Relaxed crystal structures

TaReIr2 (Pmm2), relaxed in r2SCAN:
{"group": "Pmm2", "cell": {"a": 2.782, "b": 4.466, "c": 4.831}, "sites": [["Ir", "1a", 0, 0, 0], ["Ta", "1c", 0.5, 0, 0.508], ["Ir", "1b", 0, 0.5, 0.3524], ["Re", "1d", 0.5, 0.5, 0.859]]}

WOsIr2 (Cmcm), relaxed in r2SCAN:
{"group": "Cmcm", "cell": {"a": 5.472, "b": 9.604, "c": 4.388}, "sites": [["W", "4c", 0, 0.3311, 0.25], ["Os", "4c", 0, 0.834, 0.25], ["Ir", "8g", 0.2485, 0.0833, 0.25]]}

MoReIr2 (Cmcm), relaxed in r2SCAN:
{"group": "Cmcm", "cell": {"a": 5.481, "b": 9.625, "c": 4.395}, "sites": [["Mo", "4c", 0, 0.3323, 0.25], ["Re", "4c", 0, 0.8344, 0.25], ["Ir", "8g", 0.2483, 0.0856, 0.25]]}

WTcIr2 (Cmcm), relaxed in r2SCAN:
{"group": "Cmcm", "cell": {"a": 5.476, "b": 9.612, "c": 4.392}, "sites": [["W", "4c", 0, 0.3326, 0.25], ["Tc", "4c", 0, 0.8339, 0.25], ["Ir", "8g", 0.2483, 0.0853, 0.25]]}

TaOsIr2 (P4/mmm), relaxed in r2SCAN:
{"group": "P4/mmm", "cell": {"a": 3.897, "c": 3.903}, "sites": [["Ta", "1a", 0, 0, 0], ["Os", "1c", 0.5, 0.5, 0], ["Ir", "2e", 0, 0.5, 0.5]]}

TaOsIr2 (Cmcm), relaxed in r2SCAN:
{"group": "Cmcm", "cell": {"a": 5.525, "b": 9.643, "c": 4.453}, "sites": [["Ta", "4c", 0, 0.3327, 0.25], ["Os", "4c", 0, 0.8361, 0.25], ["Ir", "8g", 0.2452, 0.0841, 0.25]]}

WTcIr2 (P4/mmm), relaxed in r2SCAN:
{"group": "P4/mmm", "cell": {"a": 3.856, "c": 3.898}, "sites": [["W", "1a", 0, 0, 0], ["Tc", "1c", 0.5, 0.5, 0], ["Ir", "2e", 0, 0.5, 0.5]]}

WTcIr2 (Ama2), relaxed in r2SCAN:
{"group": "Ama2", "cell": {"a": 4.377, "b": 9.542, "c": 5.545}, "sites": [["W", "4b", 0.25, 0.3353, 0], ["Ir", "4b", 0.25, 0.8326, -0.005], ["Tc", "4b", 0.25, 0.0813, 0.2518], ["Ir", "4b", 0.25, 0.0814, 0.7491]]}
